Relaxed surfaces of CaZn4O5 (Cmc21)

Miller indices refer to the conventional cell with roughly a = 3.3 Å, b = 28.9 Å, c = 5.3 Å. A slab's termination, or an adsorbate's site, needn't be the most stable one. Unless it was free, the lattice is the bulk crystal's, which may come from another functional.

A (150) slab (8 Ca, 40 O and 32 Zn atoms), relaxed in r2SCAN+rVV10:
80
Lattice="5.2261 0 0 0 16.7068 0 0 0 24.9339" pbc="T T F"
Ca 2.721 3.438 7.288
O 0.684 13.628 7.536
O 0.572 3.339 7.639
O 0.716 6.51 7.743
O 0.651 9.763 7.744
O 0.724 0.025 7.875
Zn 2.566 16.602 8.037
Zn 2.426 13.427 8.066
Zn 2.432 9.885 8.185
O 3.31 1.605 8.294
Zn 2.487 6.662 8.266
Ca 5.211 11.742 8.323
Zn 0.055 1.7 8.487
Zn 0.054 8.133 8.524
Zn 0.084 4.909 8.63
O 2.994 11.673 8.648
Zn 0.065 15.095 8.597
O 3.315 14.973 8.724
O 3.314 5.011 8.758
O 3.32 8.308 8.781
Ca 2.671 1.81 10.432
O 0.382 1.707 10.538
O 0.716 4.912 10.532
O 0.688 8.108 10.458
O 0.589 11.899 10.49
Zn 2.525 11.752 10.641
Zn 2.598 14.976 10.636
O 0.628 15.055 10.574
Zn 2.677 5.05 10.654
Zn 2.611 8.288 10.697
Zn 0.071 6.537 11.419
Ca 0.026 10 11.423
O 3.216 16.623 11.393
Zn 5.185 16.702 11.41
Zn 0.042 3.369 11.529
O 3.322 6.692 11.538
O 2.962 10.033 11.525
O 3.222 13.342 11.539
Zn 5.214 13.44 11.49
O 3.316 3.531 11.665
O 0.703 6.488 13.269
O 0.709 3.328 13.395
Zn 2.655 6.651 13.405
Zn 2.601 13.287 13.444
O 0.609 13.385 13.395
O 0.349 16.693 13.409
Ca 2.639 0.019 13.511
Zn 2.684 3.483 13.515
Zn 2.572 10.025 13.524
O 0.603 10.104 13.54
Zn 5.224 1.731 14.237
Zn 0.064 4.97 14.28
Zn 5.211 11.75 14.298
Zn 5.138 14.975 14.293
O 3.329 5.108 14.402
O 2.995 8.313 14.396
O 3.241 11.671 14.36
O 3.202 14.827 14.444
O 3.302 1.912 14.476
Ca 0.058 8.21 14.502
O 0.707 1.712 16.153
O 0.701 5.008 16.176
O 0.702 11.753 16.21
Zn 2.697 5.11 16.304
Zn 2.678 11.631 16.336
O 0.381 15.053 16.285
Zn 2.667 1.887 16.41
Zn 2.668 8.32 16.447
O 0.697 8.415 16.64
Ca 2.598 14.984 16.611
Zn 5.045 0.134 16.749
Zn 5.1 3.357 16.668
Zn 5.179 10.125 16.897
Zn 5.04 13.299 16.868
O 3.337 9.995 17.059
O 3.264 0.256 17.189
O 3.329 3.509 17.191
O 3.185 6.681 17.295
O 3.297 13.099 17.398
Ca 0.108 6.582 17.646

A (110) slab (8 Ca, 40 O and 32 Zn atoms), relaxed in r2SCAN+rVV10:
80
Lattice="5.2261 0 0 0 14.5656 0 0 0 27.9137" pbc="T T F"
Ca 0.15 4.49 7.452
O 3.191 4.351 7.777
O 0.692 2.448 7.898
Zn 2.548 2.622 8.12
O 3.29 9.781 8.162
O 0.689 7.989 8.308
Zn 2.544 8.121 8.536
Zn 5.085 9.633 8.624
O 0.703 13.787 8.961
Zn 0.087 1.055 9.056
O 3.349 1.28 9.232
O 0.692 5.228 9.416
Zn 2.47 14.169 9.369
Zn 2.639 5.098 9.503
O 3.287 6.909 9.846
Zn 0.042 6.972 9.853
Ca 2.627 10.897 9.926
O 0.36 10.763 10.141
Zn 0.024 12.723 10.413
O 3.31 12.929 10.543
O 0.727 1.641 10.91
Ca 0.068 3.777 10.905
Zn 2.647 1.944 11.036
O 3.004 3.87 11.075
Zn 2.604 7.645 11.576
O 0.616 7.746 11.584
O 3.189 9.495 11.564
Zn 5.147 9.59 11.712
O 0.701 13.3 12.198
Zn 2.66 13.546 12.301
Zn 0.07 0.602 12.403
O 3.326 0.835 12.485
Zn 2.545 4.682 12.84
O 0.587 4.784 12.802
O 3.214 6.522 13.077
Zn 5.206 6.6 13.072
O 0.332 10.323 13.516
Ca 2.625 10.369 13.494
Zn 0.012 12.269 13.718
O 3.294 12.486 13.789
O 0.68 1.313 14.125
Zn 2.625 1.53 14.196
Ca 0.012 3.431 14.42
O 2.945 3.476 14.397
Zn 2.593 7.199 14.842
O 0.601 7.277 14.837
O 3.2 9.016 15.112
Zn 5.158 9.118 15.074
O 0.713 12.965 15.429
Zn 2.683 13.197 15.511
Zn 0.047 0.253 15.613
O 3.314 0.5 15.715
Zn 2.534 4.21 16.201
O 0.576 4.304 16.349
O 3.229 6.054 16.33
Zn 5.217 6.154 16.338
O 0.391 9.929 16.839
Zn 0.034 11.855 16.878
Ca 2.681 10.023 17.009
O 3.34 12.158 17.004
O 0.697 0.871 17.37
Zn 2.637 1.076 17.5
O 2.973 3.036 17.773
Ca 0.014 2.902 17.988
Zn 2.655 6.828 18.061
O 0.674 6.891 18.068
Zn 0.026 8.701 18.41
O 3.305 8.572 18.498
Zn 5.083 14.196 18.545
O 0.736 12.519 18.682
Zn 2.7 12.745 18.858
O 3.316 0.013 18.953
Zn 2.472 4.166 19.29
Zn 5.157 5.678 19.378
O 3.302 5.811 19.606
O 0.677 4.018 19.752
Zn 5.161 11.177 19.794
O 3.305 11.351 20.016
O 0.578 9.449 20.137
Ca 2.763 9.31 20.462

A (130) slab (8 Ca, 40 O and 32 Zn atoms), relaxed in r2SCAN+rVV10:
80
Lattice="5.2261 0 0 0 15.3126 0 0 0 27.62" pbc="T T F"
O 0.714 7.002 7.426
Zn 2.474 6.896 8.009
Ca 0.043 5.094 8.32
O 3.319 8.485 8.523
Zn 5.193 8.24 8.613
O 3.019 5.083 8.662
O 0.622 3.083 8.939
O 0.683 14.941 8.887
Zn 2.503 3.218 8.972
Ca 2.727 11.538 9.184
Zn 2.498 15.128 9.278
Zn 0.052 1.321 9.469
O 3.294 1.554 9.498
O 0.514 11.626 9.463
Zn 0.071 13.433 9.954
O 3.295 13.573 10.017
O 0.684 8.685 10.333
O 0.615 5.682 10.417
Zn 2.65 8.606 10.382
Zn 2.532 5.48 10.654
O 3.27 10.342 10.895
Zn 0.017 10.463 10.922
O 0.674 1.573 11.404
Zn 2.603 1.791 11.441
Ca 0.068 3.731 11.353
O 3.259 7.079 11.46
Zn 0.019 7.188 11.453
O 2.97 3.751 11.575
O 0.706 13.682 11.859
Zn 2.671 13.86 11.886
Zn 0.054 0.102 12.478
O 3.314 0.344 12.492
O 0.371 10.609 12.886
Ca 2.659 10.672 12.953
Zn 2.608 7.296 13.331
O 0.633 7.409 13.297
Zn 0.032 12.525 13.284
O 3.322 12.755 13.316
O 0.61 4.215 13.464
Zn 2.551 4.053 13.552
Zn 5.164 9.074 14.068
O 3.223 8.911 14.156
O 0.709 0.371 14.304
Zn 2.645 0.601 14.336
O 3.246 5.718 14.323
Zn 5.221 5.83 14.289
Ca 0.046 2.454 14.667
O 2.984 2.517 14.734
O 0.7 12.782 15.128
Zn 2.667 13.024 15.142
Zn 0.058 14.579 15.734
O 3.319 14.756 15.761
O 0.357 9.375 16.045
Zn 2.632 5.938 16.167
O 0.646 6.047 16.16
Zn 5.217 11.335 16.179
O 3.287 11.553 16.216
Ca 2.681 9.395 16.266
Zn 2.63 2.663 16.698
O 0.657 2.784 16.725
Zn 5.145 7.646 16.966
Zn 0.037 4.52 17.238
O 3.228 7.444 17.203
O 3.297 4.442 17.287
O 0.682 14.866 17.603
Zn 2.684 15.005 17.666
O 0.681 11.572 18.122
O 3.127 1.5 18.157
Zn 2.665 11.805 18.151
Zn 5.111 13.31 18.342
Ca 0.114 1.588 18.436
Zn 5.116 9.908 18.648
O 3.236 10.044 18.681
O 3.296 13.498 18.732
Zn 2.58 4.886 19.007
O 0.406 8.043 18.958
O 0.706 4.641 19.097
Ca 2.656 8.032 19.3
Zn 5.087 6.231 19.611
O 3.327 6.125 20.194

A (100) slab (14 Ca, 70 O and 56 Zn atoms), relaxed in r2SCAN+rVV10:
140
Lattice="5.2261 0 0 0 28.9391 0 0 0 25.0418" pbc="T T F"
Ca 0.149 4 7.172
Ca 2.762 24.94 7.172
O 3.278 9.372 7.3
O 0.665 19.567 7.3
O 3.182 3.923 7.493
O 0.569 25.016 7.493
O 0.683 7.594 7.628
O 3.296 21.345 7.628
O 0.713 1.991 7.717
O 0.72 13.373 7.664
O 3.333 15.566 7.664
O 3.326 26.948 7.717
Zn 2.537 7.75 7.842
Zn 5.072 9.252 7.762
Zn 2.459 19.687 7.762
Zn 5.15 21.189 7.842
Zn 2.469 13.929 7.927
Zn 5.082 15.01 7.927
Zn 2.566 2.205 7.966
Zn 5.179 26.734 7.966
Ca 2.621 10.683 8.915
Ca 0.008 18.256 8.915
O 0.683 4.955 9.05
O 3.296 23.984 9.05
Zn 0.098 0.871 9.14
Zn 2.639 4.83 9.141
Zn 0.026 24.109 9.141
Zn 2.711 28.068 9.14
O 3.344 1.001 9.223
O 0.355 10.548 9.155
O 2.968 18.391 9.155
O 0.73 27.938 9.223
Zn 0.035 6.735 9.27
O 3.278 6.693 9.272
Zn 0.012 12.478 9.258
O 3.304 12.795 9.263
O 0.69 16.144 9.263
Zn 2.626 16.461 9.258
O 0.665 22.246 9.272
Zn 2.648 22.204 9.27
O 3.17 9.485 10.718
O 0.557 19.454 10.718
Ca 0.068 3.743 10.752
O 3 3.824 10.84
Zn 5.129 9.557 10.85
Zn 2.516 19.382 10.85
O 0.387 25.115 10.84
Ca 2.681 25.196 10.752
O 0.725 1.625 10.874
Zn 2.662 1.849 10.893
Zn 2.597 7.627 10.897
O 0.609 7.728 10.896
O 0.676 13.409 10.889
Zn 2.648 13.651 10.916
Zn 0.035 15.288 10.916
O 3.289 15.53 10.889
O 3.222 21.211 10.896
Zn 5.21 21.312 10.897
Zn 0.049 27.09 10.893
O 3.338 27.314 10.874
Zn 0.104 0.809 12.521
O 3.37 1.057 12.521
Zn 2.573 4.81 12.521
O 0.61 4.943 12.521
O 3.221 6.704 12.521
Zn 5.214 6.76 12.521
O 0.309 10.578 12.521
Ca 2.608 10.6 12.521
Zn 5.22 12.532 12.521
O 3.269 12.752 12.521
O 0.656 16.187 12.521
Zn 2.607 16.407 12.521
Ca 5.221 18.339 12.521
O 2.922 18.361 12.521
O 0.608 22.235 12.521
Zn 2.601 22.179 12.521
O 3.223 23.996 12.521
Zn 5.186 24.129 12.521
O 0.757 27.882 12.521
Zn 2.717 28.13 12.521
Zn 2.662 1.849 14.149
Zn 2.597 7.627 14.145
O 0.609 7.728 14.146
Zn 2.648 13.651 14.126
Zn 0.035 15.288 14.126
O 3.222 21.211 14.146
Zn 5.21 21.312 14.145
Zn 0.049 27.09 14.149
O 0.725 1.625 14.168
O 3 3.824 14.201
Zn 5.129 9.557 14.192
O 0.676 13.409 14.153
O 3.289 15.53 14.153
Zn 2.516 19.382 14.192
O 0.387 25.115 14.201
O 3.338 27.314 14.168
Ca 0.068 3.743 14.29
O 3.17 9.485 14.324
O 0.557 19.454 14.324
Ca 2.681 25.196 14.29
O 3.344 1.001 15.818
Zn 0.035 6.735 15.772
O 3.278 6.693 15.77
Zn 0.012 12.478 15.783
O 3.304 12.795 15.778
O 0.69 16.144 15.778
Zn 2.626 16.461 15.783
O 0.665 22.246 15.77
Zn 2.648 22.204 15.772
O 0.73 27.938 15.818
Zn 0.098 0.871 15.902
Zn 2.639 4.83 15.901
O 0.355 10.548 15.887
O 2.968 18.391 15.887
Zn 0.026 24.109 15.901
Zn 2.711 28.068 15.902
O 0.683 4.955 15.992
O 3.296 23.984 15.992
Ca 2.621 10.683 16.126
Ca 0.008 18.256 16.126
Zn 2.566 2.205 17.076
Zn 2.469 13.929 17.115
Zn 5.082 15.01 17.115
Zn 5.179 26.734 17.076
Zn 2.537 7.75 17.2
Zn 5.15 21.189 17.2
O 0.713 1.991 17.325
Zn 5.072 9.252 17.28
Zn 2.459 19.687 17.28
O 3.326 26.948 17.325
O 0.683 7.594 17.414
O 0.72 13.373 17.378
O 3.333 15.566 17.378
O 3.296 21.345 17.414
O 3.182 3.923 17.549
O 0.569 25.016 17.549
O 3.278 9.372 17.742
O 0.665 19.567 17.742
Ca 0.149 4 17.87
Ca 2.762 24.94 17.87

A (170) slab (8 Ca, 40 O and 32 Zn atoms), relaxed in r2SCAN+rVV10:
80
Lattice="5.2261 0 0 0 18.6031 0 0 0 25.9256" pbc="T T F"
O 0.692 15.841 7.635
O 0.673 1.085 8.14
Zn 2.468 15.881 8.158
Zn 2.432 0.824 8.606
O 3.337 14.315 8.644
Zn 5.201 14.407 8.568
Ca 5.225 17.701 8.623
O 0.725 4.147 8.905
Ca 2.726 7.673 8.863
O 2.987 17.608 8.925
Zn 2.574 4.006 9.031
O 0.585 7.511 9.236
Zn 0.063 2.416 9.37
O 3.308 2.285 9.452
O 3.311 5.678 9.503
Zn 0.056 5.731 9.719
O 0.726 10.647 9.827
Zn 2.511 10.71 10.346
O 0.676 13.825 10.25
Zn 0.09 8.922 10.447
Zn 2.622 13.943 10.402
O 3.316 8.985 10.568
O 0.577 17.528 10.804
Zn 0.051 12.09 10.899
Zn 2.527 17.365 10.916
O 3.321 12.252 11.112
Zn 2.596 1.982 11.342
O 0.622 2.071 11.32
Ca 0.014 15.544 11.548
O 2.94 15.545 11.588
Ca 2.671 5.566 11.653
O 0.387 5.428 11.75
O 3.211 0.239 12.028
Zn 5.211 0.338 12.002
O 3.213 3.537 12.28
Zn 5.184 3.601 12.366
O 0.711 8.659 12.352
Zn 2.687 8.748 12.464
O 0.7 11.844 12.76
Zn 0.033 6.912 12.947
Zn 2.646 11.984 12.978
O 3.313 7.053 13.165
Zn 0.074 10.148 13.461
O 3.324 10.238 13.574
Zn 2.57 15.296 13.56
O 0.6 15.359 13.646
O 0.598 0.054 13.898
Zn 2.598 18.558 13.924
O 3 13.468 14.176
O 0.327 3.351 14.337
Ca 0.058 13.331 14.273
Ca 2.627 3.352 14.378
O 3.235 16.826 14.606
Zn 5.209 16.914 14.584
O 0.708 6.644 14.814
Zn 5.14 1.531 15.01
Zn 2.664 6.807 15.027
O 3.19 1.368 15.122
O 0.703 9.911 15.358
Zn 0.009 4.953 15.524
Zn 2.703 9.975 15.479
Zn 5.124 8.186 15.58
O 3.289 5.071 15.675
O 3.339 8.25 16.098
Zn 2.669 13.165 16.207
O 0.698 13.219 16.422
O 0.695 16.612 16.474
Zn 2.676 16.48 16.555
O 3.198 11.386 16.69
Zn 5.187 14.891 16.894
O 0.374 1.288 17.001
O 3.338 14.75 17.02
Ca 0.113 11.224 17.063
Ca 2.612 1.195 17.303
O 0.724 4.581 17.281
Zn 5.045 18.072 17.32
Zn 2.588 4.489 17.358
Zn 5.082 3.016 17.768
O 3.286 17.811 17.785
O 3.306 3.055 18.291

A (1 15 0) slab (14 Ca, 70 O and 56 Zn atoms), relaxed in r2SCAN+rVV10:
140
Lattice="5.2261 0 0 0 28.9327 0 0 0 25.5112" pbc="T T F"
O 3.39 2.617 7.374
Ca 0.072 19.443 7.459
Ca 2.847 4.704 7.556
O 3.321 24.942 7.638
O 3.097 19.319 7.725
O 0.659 15.121 7.784
O 0.693 21.442 7.81
Zn 2.593 26.666 7.779
O 0.731 26.895 7.759
Zn 5.17 2.617 7.882
O 0.679 4.345 7.869
O 0.66 9.283 7.859
O 3.248 7.303 8.04
O 3.29 13.313 7.984
Zn 5.157 13.419 7.963
Zn 5.124 25.238 8.042
Zn 2.499 21.067 8.128
Zn 2.474 14.972 8.229
Zn 5.091 7.635 8.253
Zn 2.471 9.044 8.255
O 3.294 28.093 8.829
Ca 2.707 1.303 8.934
Zn 0.01 28.149 9.033
O 0.42 1.175 9.168
Zn 2.639 24.05 9.231
O 0.641 12.192 9.265
Zn 0.009 10.357 9.351
Zn 2.6 12.225 9.428
Ca 0.004 16.468 9.415
Zn 2.583 18.358 9.355
O 0.623 18.558 9.395
Zn 0.037 22.247 9.42
O 0.67 24.129 9.447
O 3.242 10.343 9.494
O 2.954 16.366 9.487
O 3.28 22.188 9.464
Zn 0.11 4.829 9.655
O 0.717 6.71 9.7
O 3.362 4.857 9.763
Zn 2.667 6.646 9.873
O 3.253 25.178 10.73
Ca 2.678 27.284 10.799
Zn 5.197 25.224 10.949
O 0.381 27.181 10.859
Zn 0.03 1.919 11
O 0.627 9.505 11.041
O 3.236 19.23 11.021
Zn 2.619 21.123 11.031
O 3.283 1.938 11.073
Ca 0.018 13.423 11.071
O 2.939 13.388 11.097
Zn 0.006 19.36 11.063
O 0.634 21.242 11.079
O 0.714 3.769 11.188
Zn 2.584 9.553 11.225
Zn 2.545 15.378 11.234
Zn 2.7 3.805 11.263
Zn 0.045 7.649 11.286
O 0.596 15.516 11.295
O 3.29 7.715 11.381
O 0.688 0.994 12.612
Zn 2.603 18.251 12.631
O 3.229 22.122 12.55
Zn 5.177 22.208 12.647
O 0.346 24.178 12.63
Ca 2.629 24.205 12.566
Zn 0.025 28.075 12.58
Zn 2.671 1.075 12.72
O 0.604 18.361 12.706
Zn 0.058 4.702 12.792
O 0.679 6.573 12.755
O 3.217 16.349 12.805
O 3.292 28.137 12.756
O 3.301 4.783 12.899
Zn 2.638 6.635 12.931
Ca 0.016 10.505 12.945
O 2.959 10.532 12.881
Zn 2.564 12.502 12.864
Zn 5.216 16.459 12.88
O 0.615 12.588 12.961
O 0.677 26.995 14.13
Zn 0.087 1.972 14.248
O 3.209 19.194 14.216
Zn 2.658 27.06 14.225
O 3.327 2.008 14.323
Zn 5.158 19.332 14.277
Zn 5.197 25.156 14.287
O 0.67 3.839 14.438
O 3.247 13.467 14.433
Zn 2.619 15.349 14.448
O 0.326 21.322 14.415
Ca 2.631 21.287 14.44
Zn 2.643 3.858 14.512
Zn 0.006 13.587 14.48
O 0.623 15.48 14.49
O 3.24 25.205 14.47
Zn 2.584 9.486 14.562
Ca 0.065 7.426 14.712
O 2.994 7.529 14.652
O 0.64 9.532 14.782
Zn 0.054 28.064 15.639
O 0.749 0.921 15.748
O 3.33 28 15.812
Zn 2.723 0.949 15.857
O 0.667 12.522 16.048
O 0.341 18.344 16.024
O 0.629 24.367 16.017
O 3.283 10.581 16.064
Zn 2.65 12.463 16.092
O 3.236 16.152 16.117
Ca 2.617 18.242 16.096
Zn 5.213 22.485 16.083
Zn 5.196 16.352 16.156
O 3.254 22.517 16.247
Zn 2.622 24.353 16.16
O 3.033 4.602 16.343
Zn 0.026 10.66 16.28
Zn 2.623 6.561 16.478
Ca 0.094 4.474 16.577
O 0.681 6.617 16.683
Zn 5.087 19.738 17.282
Zn 5.084 25.666 17.256
Zn 2.478 27.075 17.258
Zn 5.112 13.643 17.383
Zn 2.511 9.472 17.47
Zn 2.544 21.291 17.548
O 0.676 21.397 17.527
O 0.635 27.407 17.471
O 3.292 1.432 17.642
Zn 2.557 3.161 17.629
Zn 5.206 8.044 17.732
O 3.307 13.268 17.701
O 3.272 19.589 17.727
O 3.273 25.426 17.652
O 3.344 7.815 17.752
O 0.484 15.391 17.787
O 0.708 9.768 17.873
Ca 0.234 1.074 17.955
O 0.777 3.16 18.137
Ca 2.685 15.267 18.052

A (010) slab (2 Ca, 10 O and 8 Zn atoms), relaxed in r2SCAN+rVV10:
20
Lattice="3.3406 0 0 0 5.2261 0 0 0 27.8588" pbc="T T F"
Zn 0 0.042 7.755
O 0 3.422 7.932
O 1.67 0.779 8.262
Zn 1.67 2.724 8.568
Ca 1.67 0.001 10.499
O 1.67 2.945 10.58
Zn 0 2.538 11.575
O 0 0.575 11.715
O 0 3.191 13.428
Zn 0 5.178 13.553
Zn 1.67 2.565 14.306
O 1.67 0.578 14.43
O 1.67 3.188 16.144
Zn 1.67 5.151 16.284
O 0 0.332 17.279
Ca 0 2.614 17.36
Zn 0 0.111 19.291
O 0 3.392 19.597
O 1.67 0.809 19.927
Zn 1.67 2.655 20.104

A (110) slab (12 Ca, 60 O and 48 Zn atoms), relaxed in r2SCAN+rVV10 with the first 40 atoms held:
120
Lattice="5.2261 0 0 0 14.5656 0 0 0 34.5509" pbc="T T F"
O 0.675 1.266 14.147
Zn 2.636 1.485 14.173
Ca 0.032 3.404 14.394
O 2.985 3.43 14.397
Zn 2.627 7.165 14.828
O 0.637 7.327 14.847
O 3.242 8.988 15.039
Zn 5.188 9.159 15.058
O 0.698 12.939 15.495
Zn 2.674 13.181 15.523
Zn 0.061 0.235 15.71
O 3.311 0.478 15.738
Zn 2.575 4.257 16.174
O 0.629 4.428 16.194
O 3.251 6.089 16.385
Zn 0.014 6.251 16.404
O 0.372 9.987 16.835
Ca 2.645 10.013 16.838
Zn 0.023 11.931 17.06
O 3.288 12.151 17.085
O 0.675 0.882 17.466
Zn 2.636 1.102 17.491
Ca 0.032 3.021 17.713
O 2.985 3.047 17.716
Zn 2.627 6.782 18.147
O 0.637 6.944 18.165
O 3.242 8.605 18.357
Zn 5.188 8.776 18.377
O 0.698 12.556 18.813
Zn 2.674 12.798 18.841
Zn 0.061 14.418 19.028
O 3.311 0.095 19.056
Zn 2.575 3.874 19.493
O 0.629 4.045 19.512
O 3.251 5.706 19.704
Zn 0.014 5.868 19.723
O 0.372 9.604 20.154
Ca 2.645 9.63 20.157
Zn 0.023 11.548 20.378
O 3.288 11.768 20.404
Ca 0.186 4.43 7.452
O 3.228 4.287 7.774
O 0.724 2.394 7.925
Zn 2.582 2.563 8.131
O 3.339 9.722 8.124
O 0.742 7.942 8.319
Zn 2.599 8.067 8.536
Zn 5.127 9.584 8.61
O 0.733 13.732 8.993
Zn 0.117 1 9.081
O 3.377 1.222 9.247
O 0.732 5.181 9.406
Zn 2.501 14.113 9.403
Zn 2.677 5.046 9.497
O 3.335 6.85 9.844
Zn 0.092 6.924 9.863
Ca 2.662 10.853 9.876
O 0.403 10.72 10.121
Zn 0.053 12.668 10.447
O 3.334 12.862 10.573
O 0.748 1.596 10.934
Ca 0.1 3.738 10.899
Zn 2.669 1.898 11.043
O 3.036 3.82 11.073
O 3.233 9.441 11.505
Zn 2.649 7.59 11.571
O 0.661 7.705 11.592
Zn 5.187 9.547 11.69
O 0.717 13.252 12.231
Zn 2.676 13.487 12.325
Zn 0.087 0.554 12.425
O 3.34 0.775 12.484
Zn 2.577 4.636 12.839
O 0.623 4.763 12.785
O 3.257 6.474 13.08
Zn 0.028 6.578 13.107
Ca 2.654 10.334 13.416
O 0.366 10.319 13.482
Zn 0.031 12.25 13.779
O 3.3 12.438 13.832
O 0.687 0.595 20.719
Zn 2.644 0.784 20.771
Ca 0.041 2.699 21.135
O 2.979 2.715 21.069
Zn 2.641 6.455 21.444
O 0.644 6.559 21.471
Zn 5.19 8.397 21.712
O 3.236 8.27 21.766
O 0.727 12.258 22.066
Zn 2.701 12.479 22.126
Zn 0.063 14.112 22.226
O 3.33 14.347 22.32
Zn 2.574 3.486 22.861
O 0.62 3.592 23.046
O 3.274 5.329 22.959
Zn 0.035 5.443 22.98
O 0.423 9.213 23.478
Zn 0.056 11.135 23.507
O 3.361 11.437 23.617
Ca 2.714 9.296 23.652
O 0.721 0.171 23.978
Zn 2.666 0.366 24.103
O 3.016 2.313 24.43
Ca 0.049 2.18 24.675
Zn 2.705 6.109 24.688
O 0.721 6.184 24.707
O 3.345 7.852 25.145
Zn 0.063 7.988 25.054
Zn 5.114 13.486 25.148
O 0.764 11.812 25.304
Zn 2.73 12.033 25.469
O 3.346 13.867 25.558
Zn 2.514 3.45 25.941
Zn 5.212 4.966 26.014
O 3.355 5.091 26.232
O 0.726 3.311 26.427
Zn 5.195 10.47 26.42
O 3.337 10.639 26.626
O 0.615 8.746 26.777
Ca 2.799 8.604 27.099

A (150) slab (12 Ca, 60 O and 48 Zn atoms), relaxed in r2SCAN+rVV10 with the first 40 atoms held:
120
Lattice="5.2261 0 0 0 16.7068 0 0 0 30.7204" pbc="T T F"
O 0.675 6.447 13.297
O 0.372 0.016 13.442
O 0.698 3.257 13.384
Zn 2.636 6.639 13.407
Zn 2.627 13.261 13.372
Ca 2.645 0.038 13.455
Zn 2.674 3.469 13.506
Zn 2.575 10.058 13.452
O 0.629 10.206 13.538
O 0.637 13.402 13.453
Zn 0.061 4.881 14.321
O 3.242 14.85 14.29
Zn 0.023 1.711 14.42
O 3.311 5.092 14.443
Ca 0.032 8.311 14.373
O 2.985 8.334 14.386
O 3.251 11.655 14.374
Zn 5.188 14.999 14.375
O 3.288 1.903 14.531
Zn 0.014 11.796 14.455
O 0.675 4.777 16.19
O 0.698 1.587 16.277
Zn 2.636 4.969 16.3
Zn 2.575 8.388 16.345
Zn 2.627 11.591 16.265
O 0.637 11.732 16.347
O 0.372 15.053 16.335
Ca 2.645 15.075 16.348
Zn 2.674 1.799 16.399
O 0.629 8.536 16.431
Zn 0.061 3.211 17.214
O 3.242 13.18 17.183
Zn 0.023 0.041 17.313
O 3.311 3.422 17.336
Ca 0.032 6.641 17.266
O 2.985 6.664 17.279
O 3.251 9.985 17.267
Zn 0.014 10.126 17.348
Zn 5.188 13.329 17.269
O 3.288 0.233 17.424
Ca 2.742 3.44 7.271
O 0.714 13.649 7.522
O 0.595 3.343 7.632
O 0.718 6.514 7.781
O 0.659 9.762 7.805
O 0.761 0.02 7.87
Zn 2.459 13.442 8.034
Zn 2.604 16.597 8.018
Zn 2.455 9.879 8.191
O 3.34 1.606 8.257
Zn 2.498 6.644 8.277
Ca 0.013 11.767 8.312
Zn 0.082 1.694 8.473
Zn 0.096 4.894 8.646
Zn 0.064 8.129 8.579
O 3.019 11.676 8.608
Zn 0.107 15.102 8.624
O 3.354 14.972 8.712
O 3.323 4.995 8.771
O 3.323 8.293 8.794
Ca 2.689 1.817 10.395
O 0.404 1.702 10.515
O 0.717 4.901 10.548
O 0.679 8.119 10.523
O 0.624 11.951 10.475
Zn 2.554 11.77 10.588
Zn 2.636 14.983 10.623
O 0.664 15.07 10.598
Zn 2.676 5.037 10.665
Zn 2.612 8.28 10.702
Zn 0.067 6.516 11.442
Ca 0.05 10.067 11.412
O 3.249 16.641 11.353
Zn 5.216 0.014 11.452
Zn 0.051 3.336 11.538
O 2.985 10.045 11.488
O 3.268 13.333 11.501
Zn 0.037 13.463 11.545
O 3.314 6.685 11.557
O 3.32 3.518 11.672
O 0.707 3.162 19.048
Zn 2.664 3.344 19.182
Zn 2.65 9.924 19.175
O 0.655 10.054 19.219
O 0.372 13.342 19.233
O 0.701 16.702 19.164
Zn 2.68 0.164 19.278
Zn 2.603 6.666 19.269
Ca 2.663 13.32 19.309
O 0.636 6.746 19.367
Zn 5.225 15.106 20.018
Zn 0.063 1.643 20.055
O 3.277 8.316 20.123
Zn 0.023 8.403 20.097
Zn 5.167 11.617 20.132
O 3.33 1.779 20.173
O 3.017 4.977 20.206
O 3.237 11.435 20.245
O 3.292 15.268 20.198
Ca 0.075 4.862 20.326
O 0.71 1.685 21.95
O 0.71 15.094 21.927
O 0.741 8.415 22.008
Zn 2.709 1.786 22.075
Zn 2.72 8.285 22.096
O 0.406 11.71 22.113
Zn 2.677 15.257 22.142
Zn 2.695 4.986 22.247
Zn 5.111 0.036 22.443
Ca 2.626 11.619 22.408
O 0.727 5.074 22.463
Zn 5.068 13.508 22.529
Zn 5.218 6.789 22.702
Zn 5.072 9.944 22.687
O 3.332 0.166 22.939
O 3.374 6.659 22.85
O 3.272 13.624 22.915
O 3.208 3.336 23.088
O 3.327 9.737 23.198
Ca 0.129 3.24 23.449
